Relaxed surfaces of Ta2O5 (Fm-3m)

Miller indices refer to the conventional cell with roughly a = 12.2 Å. A slab's termination, or an adsorbate's site, needn't be the most stable one. Unless it was free, the lattice is the bulk crystal's, which may come from another functional.

A (100) slab with H added as an adsorbate (1 H, 40 O and 16 Ta atoms, net moment 0.5 μB), relaxed in r2SCAN with the first 40 atoms held:
57
Lattice="8.6014 0 0 0 8.6014 0 0 0 25.2429" pbc="T T F"
O 3.66 0.13 5.616
O 0.212 3.614 5.639
O 5.957 5.927 5.962
O 5.948 2.926 6.081
O 3 5.861 6.057
O 3.048 2.972 6.188
Ta 4.557 7.223 6.433
Ta 4.602 1.704 6.49
Ta 1.815 4.432 6.458
Ta 7.314 4.606 6.459
O 5.748 0.082 6.786
O 0.144 5.733 6.763
O 4.3 1.707 8.348
O 1.715 4.191 8.323
O 7.09 4.258 8.299
O 4.181 7.078 8.276
Ta 4.424 1.665 10.246
Ta 1.661 4.201 10.224
Ta 6.994 4.425 10.197
Ta 4.195 6.999 10.182
O 5.725 5.801 10.279
O 3.036 0.024 10.402
O 5.589 0.015 10.435
O 5.785 2.933 10.405
O 0.025 3.034 10.395
O 0.027 5.589 10.438
O 2.854 5.713 10.381
O 2.944 2.872 10.479
O 1.378 1.432 12.212
O 4.297 1.271 12.297
O 7.139 1.372 12.287
O 1.286 4.28 12.29
O 7.334 4.29 12.257
O 1.468 7.194 12.311
O 4.295 7.318 12.254
Ta 8.5 2.64 12.446
O 7.199 7.105 12.412
Ta 2.661 0.104 12.468
Ta 0.127 5.907 12.51
Ta 5.929 8.481 12.494
O 2.701 0.033 14.422
O 8.576 2.643 14.414
O 5.903 8.585 14.437
O 0.052 5.888 14.459
H 2.404 4.231 16.061
Ta 2.822 0.019 16.26
Ta 5.869 0.002 16.263
Ta 0.056 2.634 16.259
O 1.48 4.258 16.324
Ta 0.08 5.955 16.295
O 4.329 1.224 16.555
O 7.225 7.157 16.6
O 4.345 7.42 16.636
O 1.497 1.441 16.704
O 7.211 1.438 16.653
O 1.521 7.149 16.717
O 7.836 4.286 16.91

A (100) slab (40 O and 16 Ta atoms), relaxed in r2SCAN with the first 40 atoms held:
56
Lattice="8.6014 0 0 0 8.6014 0 0 0 25.2429" pbc="T T F"
O 3.66 0.13 5.616
O 0.212 3.614 5.639
O 5.957 5.927 5.962
O 5.948 2.926 6.081
O 3 5.861 6.057
O 3.048 2.972 6.188
Ta 4.557 7.223 6.433
Ta 4.602 1.704 6.49
Ta 1.815 4.432 6.458
Ta 7.314 4.606 6.459
O 5.748 0.082 6.786
O 0.144 5.733 6.763
O 4.3 1.707 8.348
O 1.715 4.191 8.323
O 7.09 4.258 8.299
O 4.181 7.078 8.276
Ta 4.424 1.665 10.246
Ta 1.661 4.201 10.224
Ta 6.994 4.425 10.197
Ta 4.195 6.999 10.182
O 5.725 5.801 10.279
O 3.036 0.024 10.402
O 5.589 0.015 10.435
O 5.785 2.933 10.405
O 0.025 3.034 10.395
O 0.027 5.589 10.438
O 2.854 5.713 10.381
O 2.944 2.872 10.479
O 1.378 1.432 12.212
O 4.297 1.271 12.297
O 7.139 1.372 12.287
O 1.286 4.28 12.29
O 7.334 4.29 12.257
O 1.468 7.194 12.311
O 4.295 7.318 12.254
Ta 8.5 2.64 12.446
O 7.199 7.105 12.412
Ta 2.661 0.104 12.468
Ta 0.127 5.907 12.51
Ta 5.929 8.481 12.494
O 8.572 2.606 14.349
O 2.713 0.087 14.376
O 5.936 0.074 14.382
O 8.597 5.822 14.412
O 4.37 7.163 15.906
O 1.422 4.189 16.009
Ta 0.236 2.583 16.209
Ta 2.948 8.3 16.22
Ta 6.053 8.442 16.241
Ta 0.226 5.667 16.27
O 7.284 1.302 16.502
O 1.578 1.353 16.621
O 7.247 7.011 16.617
O 1.608 6.975 16.748
O 7.86 4.158 17.025
O 4.447 0.663 17.063

A (100) slab (40 O and 16 Ta atoms), relaxed in HSE06+D4 with the first 40 atoms held:
56
Lattice="8.6014 0 0 0 8.6014 0 0 0 25.2429" pbc="T T F"
O 3.66 0.13 5.616
O 0.212 3.614 5.639
O 5.957 5.927 5.962
O 5.948 2.926 6.081
O 3 5.861 6.057
O 3.048 2.972 6.188
Ta 4.557 7.223 6.433
Ta 4.602 1.704 6.49
Ta 1.815 4.432 6.458
Ta 7.314 4.606 6.459
O 5.748 0.082 6.786
O 0.144 5.733 6.763
O 4.3 1.707 8.348
O 1.715 4.191 8.323
O 7.09 4.258 8.299
O 4.181 7.078 8.276
Ta 4.424 1.665 10.246
Ta 1.661 4.201 10.224
Ta 6.994 4.425 10.197
Ta 4.195 6.999 10.182
O 5.725 5.801 10.279
O 3.036 0.024 10.402
O 5.589 0.015 10.435
O 5.785 2.933 10.405
O 0.025 3.034 10.395
O 0.027 5.589 10.438
O 2.854 5.713 10.381
O 2.944 2.872 10.479
O 1.378 1.432 12.212
O 4.297 1.271 12.297
O 7.139 1.372 12.287
O 1.286 4.28 12.29
O 7.334 4.29 12.257
O 1.468 7.194 12.311
O 4.295 7.318 12.254
Ta 8.5 2.64 12.446
O 7.199 7.105 12.412
Ta 2.661 0.104 12.468
Ta 0.127 5.907 12.51
Ta 5.929 8.481 12.494
O 0.018 2.597 14.336
O 5.83 0.044 14.385
O 2.606 0.111 14.362
O 0.138 5.828 14.408
O 7.178 4.225 15.89
O 4.177 7.172 15.914
Ta 8.318 2.6 16.188
Ta 8.358 5.679 16.242
Ta 5.599 8.29 16.216
Ta 2.495 8.477 16.219
O 1.269 1.33 16.483
O 6.981 1.384 16.59
O 1.317 7.053 16.61
O 6.962 6.978 16.705
O 4.103 0.68 17.032
O 0.651 4.177 17.058

A (100) slab with H added as an adsorbate (1 H, 40 O and 16 Ta atoms, net moment 1 μB), relaxed in HSE06+D4 with the first 40 atoms held:
57
Lattice="8.6014 0 0 0 8.6014 0 0 0 25.2429" pbc="T T F"
O 3.66 0.13 5.616
O 0.212 3.614 5.639
O 5.957 5.927 5.962
O 5.948 2.926 6.081
O 3 5.861 6.057
O 3.048 2.972 6.188
Ta 4.557 7.223 6.433
Ta 4.602 1.704 6.49
Ta 1.815 4.432 6.458
Ta 7.314 4.606 6.459
O 5.748 0.082 6.786
O 0.144 5.733 6.763
O 4.3 1.707 8.348
O 1.715 4.191 8.323
O 7.09 4.258 8.299
O 4.181 7.078 8.276
Ta 4.424 1.665 10.246
Ta 1.661 4.201 10.224
Ta 6.994 4.425 10.197
Ta 4.195 6.999 10.182
O 5.725 5.801 10.279
O 3.036 0.024 10.402
O 5.589 0.015 10.435
O 5.785 2.933 10.405
O 0.025 3.034 10.395
O 0.027 5.589 10.438
O 2.854 5.713 10.381
O 2.944 2.872 10.479
O 1.378 1.432 12.212
O 4.297 1.271 12.297
O 7.139 1.372 12.287
O 1.286 4.28 12.29
O 7.334 4.29 12.257
O 1.468 7.194 12.311
O 4.295 7.318 12.254
Ta 8.5 2.64 12.446
O 7.199 7.105 12.412
Ta 2.661 0.104 12.468
Ta 0.127 5.907 12.51
Ta 5.929 8.481 12.494
O 2.708 0.038 14.392
O 8.574 2.694 14.396
O 0.061 5.902 14.436
O 5.911 8.523 14.419
H 2.422 4.233 15.916
Ta 5.92 0.079 16.245
Ta 2.861 0.169 16.232
O 4.327 1.363 16.229
Ta 0.077 2.717 16.241
O 1.517 4.282 16.23
Ta 0.132 6.036 16.265
O 7.266 7.235 16.507
O 7.234 1.516 16.643
O 1.56 7.221 16.641
O 1.511 1.515 16.715
O 4.374 7.647 16.83
O 7.903 4.344 16.912
